Relaxed structures: Pnma Sb2S3(100) on P63/mmc BN(0001)

2 cells of Sb2S3(100) on 15 of BN(0001), with [010] along [11-20]; the film is strained by −2.2% and −3.4% in the plane and +2.9% along its normal. The learned potential PET-MAD placed the film on the substrate, for up to three pairs of terminations. DFT then relaxed up to 6 Å on each side of the interface, with the rest of the substrate held and the rest of the film rigid, and the same atoms of each slab alone.

The interface (90 B, 90 N, 48 S and 32 Sb atoms), relaxed in r2SCAN+rVV10:
260
Lattice="-7.5069 0 0 3.7534 -10.8352 0 0 0 56" pbc="T T F"
N -2.486 -10.113 6.924
N 0.016 -10.113 6.924
N 2.519 -10.113 6.924
B -3.737 -9.39 6.924
B -1.235 -9.39 6.924
B 1.268 -9.39 6.924
N -3.737 -7.946 6.924
N -1.235 -7.946 6.924
N 1.268 -7.946 6.924
B -4.988 -7.223 6.924
B -2.486 -7.223 6.924
B 0.017 -7.223 6.924
N -4.988 -5.779 6.924
N -2.486 -5.779 6.924
N 0.016 -5.779 6.924
B -3.737 -5.056 6.924
B -1.235 -5.056 6.924
B 1.268 -5.056 6.924
N -6.239 -3.611 6.924
N -3.737 -3.611 6.924
N -1.235 -3.611 6.924
B -4.988 -2.889 6.924
B -2.486 -2.889 6.924
B 0.017 -2.889 6.924
N -4.988 -1.444 6.924
N -2.486 -1.444 6.924
N 0.016 -1.444 6.924
B -6.239 -0.722 6.924
B -3.737 -0.722 6.924
B -1.234 -0.722 6.924
B -2.512 -10.122 10.247
B -0.01 -10.122 10.247
B 2.493 -10.122 10.247
N -3.763 -9.4 10.247
N -1.261 -9.4 10.247
N 1.241 -9.4 10.247
B -3.763 -7.955 10.247
B -1.261 -7.955 10.247
B 1.242 -7.955 10.247
N -2.512 -7.233 10.247
N -0.01 -7.233 10.247
N 2.493 -7.233 10.247
B -5.014 -5.788 10.247
B -2.512 -5.788 10.247
B -0.01 -5.788 10.247
N -3.763 -5.066 10.247
N -1.261 -5.066 10.247
N 1.241 -5.066 10.247
B -3.763 -3.621 10.247
B -1.261 -3.621 10.247
B 1.242 -3.621 10.247
N -5.014 -2.898 10.247
N -2.512 -2.898 10.247
N -0.01 -2.898 10.247
B -5.014 -1.454 10.247
B -2.512 -1.454 10.247
B -0.01 -1.454 10.247
N -6.266 -0.732 10.247
N -3.763 -0.732 10.247
N -1.261 -0.732 10.247
N -2.502 -10.113 13.616
N 0 -10.113 13.616
N 2.502 -10.113 13.616
B -3.753 -9.39 13.616
B -1.251 -9.39 13.616
B 1.251 -9.39 13.616
N -3.753 -7.946 13.616
N -1.251 -7.946 13.616
N 1.251 -7.946 13.616
B -2.502 -7.223 13.616
B 0 -7.223 13.616
B 2.502 -7.223 13.616
N -5.005 -5.779 13.616
N -2.502 -5.779 13.616
N 0 -5.779 13.616
B -3.753 -5.056 13.616
B -1.251 -5.056 13.616
B 1.251 -5.056 13.616
N -3.753 -3.612 13.616
N -1.251 -3.612 13.616
N 1.251 -3.612 13.616
B -5.005 -2.889 13.616
B -2.502 -2.889 13.616
B 0 -2.889 13.616
N -5.005 -1.445 13.616
N -2.502 -1.445 13.616
N 0 -1.445 13.616
B -6.256 -0.722 13.616
B -3.753 -0.722 13.616
B -1.251 -0.722 13.616
B -2.502 -10.113 16.851
B 0 -10.113 16.851
B 2.502 -10.113 16.851
N -3.753 -9.39 16.851
N -1.251 -9.39 16.851
N 1.251 -9.39 16.851
B -3.753 -7.946 16.851
B -1.251 -7.946 16.851
B 1.251 -7.946 16.851
N -2.502 -7.223 16.851
N 0 -7.223 16.851
N 2.502 -7.223 16.851
B -5.005 -5.779 16.851
B -2.502 -5.779 16.851
B 0 -5.779 16.851
N -3.753 -5.056 16.851
N -1.251 -5.056 16.851
N 1.251 -5.056 16.851
B -3.753 -3.612 16.851
B -1.251 -3.612 16.851
B 1.251 -3.612 16.851
N -5.005 -2.889 16.851
N -2.502 -2.889 16.851
N 0 -2.889 16.851
B -5.005 -1.445 16.851
B -2.502 -1.445 16.851
B 0 -1.445 16.851
N -6.256 -0.722 16.851
N -3.753 -0.722 16.851
N -1.251 -0.722 16.851
N -2.502 -10.103 20.178
N 0 -10.103 20.178
N 2.503 -10.102 20.178
B -3.753 -9.38 20.182
B -1.251 -9.38 20.182
B 1.251 -9.381 20.182
N -3.753 -7.935 20.193
N -1.25 -7.935 20.195
N 1.252 -7.936 20.195
B -5.004 -7.213 20.199
B -2.502 -7.213 20.199
B 0.001 -7.213 20.2
N -5.004 -5.768 20.211
N -2.502 -5.769 20.211
N 0 -5.769 20.212
B -3.752 -5.046 20.209
B -1.251 -5.045 20.21
B 1.251 -5.046 20.21
N -6.255 -3.602 20.206
N -3.753 -3.602 20.205
N -1.25 -3.601 20.206
B -5.004 -2.879 20.198
B -2.502 -2.88 20.198
B 0.001 -2.879 20.199
N -5.004 -1.434 20.185
N -2.502 -1.435 20.184
N 0 -1.435 20.186
B -6.256 -0.713 20.182
B -3.753 -0.713 20.182
B -1.251 -0.712 20.182
B -2.521 -10.087 23.433
B -0.018 -10.089 23.442
B 2.486 -10.087 23.434
N -3.771 -9.359 23.426
N -6.273 -0.693 23.446
N -3.771 -0.695 23.403
N -1.27 -0.694 23.438
N -1.27 -9.361 23.459
N 1.234 -9.362 23.468
B -3.771 -7.917 23.504
B -1.269 -7.918 23.523
B 1.234 -7.918 23.528
N -5.022 -2.859 23.532
N -2.521 -2.86 23.526
B -5.022 -1.416 23.462
B -2.521 -1.417 23.457
B -0.018 -1.415 23.485
N -2.52 -7.195 23.557
N -0.017 -7.196 23.576
N 2.485 -7.195 23.56
B -5.022 -5.747 23.595
B -2.52 -5.747 23.592
B -0.018 -5.747 23.605
N -3.771 -5.027 23.602
N -1.269 -5.026 23.614
N 1.233 -5.026 23.616
B -3.771 -3.58 23.557
B -1.27 -3.579 23.574
B 1.234 -3.578 23.578
N -0.018 -2.858 23.558
S -0.134 -10.474 26.509
S 3.621 -10.48 26.502
Sb -2.009 -8.816 27.214
Sb 1.741 -8.818 27.21
S -5.762 -2.506 27.241
S -2.007 -2.507 27.245
S -3.889 -7.035 28.456
S -0.133 -7.035 28.46
Sb -3.886 -1.338 28.453
Sb -0.131 -1.33 28.451
Sb -5.764 -4.905 29.307
Sb -2.01 -4.906 29.307
S -2.01 -9.786 29.465
S 1.745 -9.786 29.463
S -3.887 -3.563 30.39
S -0.134 -3.564 30.391
Sb -3.887 -8.105 30.687
Sb -0.134 -8.101 30.693
S -2.01 -6.321 31.382
S 1.743 -6.32 31.381
S -3.889 -0.894 32.393
S -0.135 -0.894 32.393
Sb -5.764 -2.632 33.077
Sb -2.011 -2.632 33.077
S -2.011 -8.989 33.344
S 1.742 -8.989 33.344
S -3.889 -4.366 34.292
S -0.136 -4.366 34.292
Sb -3.888 -10.265 34.489
Sb -0.135 -10.265 34.489
Sb -2.012 -6.564 35.155
Sb 1.741 -6.564 35.155
S -5.763 -1.625 35.349
S -2.01 -1.625 35.349
S -3.889 -7.843 36.3
S -0.135 -7.843 36.3
Sb -3.886 -3.36 36.567
Sb -0.133 -3.36 36.567
S -2.01 -5.096 37.249
S 1.744 -5.096 37.249
S -0.139 -10.519 38.283
S 3.615 -10.519 38.283
Sb -2.014 -8.781 38.966
Sb 1.739 -8.781 38.966
S -5.77 -2.428 39.237
S -2.017 -2.428 39.237
S -3.892 -7.049 40.183
S -0.138 -7.049 40.183
Sb -3.893 -1.146 40.378
Sb -0.14 -1.146 40.378
Sb -5.764 -4.849 41.041
Sb -2.01 -4.849 41.041
S -2.012 -9.791 41.239
S 1.741 -9.791 41.239
S -3.887 -3.57 42.183
S -0.133 -3.57 42.183
Sb -3.889 -8.057 42.455
Sb -0.135 -8.057 42.455
S -2.012 -6.32 43.133
S 1.742 -6.32 43.133
S -3.891 -0.886 44.139
S -0.138 -0.886 44.139
Sb -5.77 -2.658 44.856
Sb -2.016 -2.658 44.856
S -2.016 -8.949 45.166
S 1.737 -8.949 45.166
S -3.89 -4.356 46.062
S -0.136 -4.356 46.062
Sb -3.892 -10.329 46.232
Sb -0.139 -10.329 46.232
Sb -2.017 -6.755 47.099
Sb 1.737 -6.755 47.099
S -5.767 -1.578 47.079
S -2.014 -1.578 47.079
S -3.893 -7.917 48.3
S -0.14 -7.917 48.3
Sb -3.893 -3.407 48.321
Sb -0.14 -3.407 48.321
S -2.018 -5.037 49.088
S 1.736 -5.037 49.088

The strained slab of Pnma Sb2S3(100) alone (48 S and 32 Sb atoms), relaxed in r2SCAN+rVV10:
80
Lattice="-7.5069 0 0 3.7534 -10.8352 0 0 0 35.84" pbc="T T F"
S -0.135 -10.482 6.586
S 3.618 -10.483 6.585
Sb -2.012 -8.843 7.354
Sb 1.742 -8.843 7.353
S -5.767 -2.528 7.388
S -2.014 -2.527 7.387
S -3.889 -7.041 8.613
S -0.135 -7.042 8.615
Sb -3.89 -1.341 8.567
Sb -0.137 -1.342 8.567
Sb -5.765 -4.915 9.464
Sb -2.012 -4.915 9.463
S -2.012 -9.81 9.599
S 1.742 -9.81 9.598
S -3.888 -3.555 10.532
S -0.135 -3.555 10.533
Sb -3.889 -8.11 10.835
Sb -0.135 -8.112 10.836
S -2.012 -6.333 11.539
S 1.74 -6.333 11.539
S -3.891 -0.917 12.542
S -0.137 -0.917 12.542
Sb -5.766 -2.655 13.227
Sb -2.013 -2.655 13.227
S -2.013 -9.012 13.494
S 1.741 -9.012 13.494
S -3.891 -4.389 14.442
S -0.137 -4.389 14.442
Sb -3.89 -10.288 14.639
Sb -0.136 -10.288 14.639
Sb -2.014 -6.587 15.305
Sb 1.739 -6.587 15.305
S -5.765 -1.648 15.499
S -2.011 -1.648 15.499
S -3.891 -7.866 16.45
S -0.137 -7.866 16.45
Sb -3.888 -3.383 16.716
Sb -0.135 -3.383 16.716
S -2.011 -5.119 17.399
S 1.742 -5.119 17.399
S -0.141 -10.542 18.432
S 3.613 -10.542 18.432
Sb -2.016 -8.805 19.116
Sb 1.737 -8.805 19.116
S -5.772 -2.451 19.386
S -2.019 -2.451 19.386
S -3.894 -7.072 20.333
S -0.14 -7.072 20.333
Sb -3.895 -1.169 20.528
Sb -0.141 -1.169 20.528
Sb -5.766 -4.872 21.19
Sb -2.012 -4.872 21.19
S -2.014 -9.814 21.389
S 1.739 -9.814 21.389
S -3.889 -3.593 22.333
S -0.135 -3.593 22.333
Sb -3.891 -8.08 22.605
Sb -0.137 -8.08 22.605
S -2.013 -6.343 23.283
S 1.74 -6.343 23.283
S -3.893 -0.909 24.288
S -0.14 -0.909 24.288
Sb -5.772 -2.682 25.006
Sb -2.018 -2.682 25.006
S -2.018 -8.972 25.316
S 1.735 -8.972 25.316
S -3.892 -4.379 26.212
S -0.138 -4.379 26.212
Sb -3.894 -10.352 26.382
Sb -0.141 -10.352 26.382
Sb -2.019 -6.778 27.248
Sb 1.735 -6.778 27.248
S -5.769 -1.601 27.229
S -2.015 -1.601 27.229
S -3.895 -7.94 28.449
S -0.142 -7.94 28.449
Sb -3.895 -3.43 28.471
Sb -0.142 -3.43 28.471
S -2.019 -5.06 29.238
S 1.734 -5.06 29.238
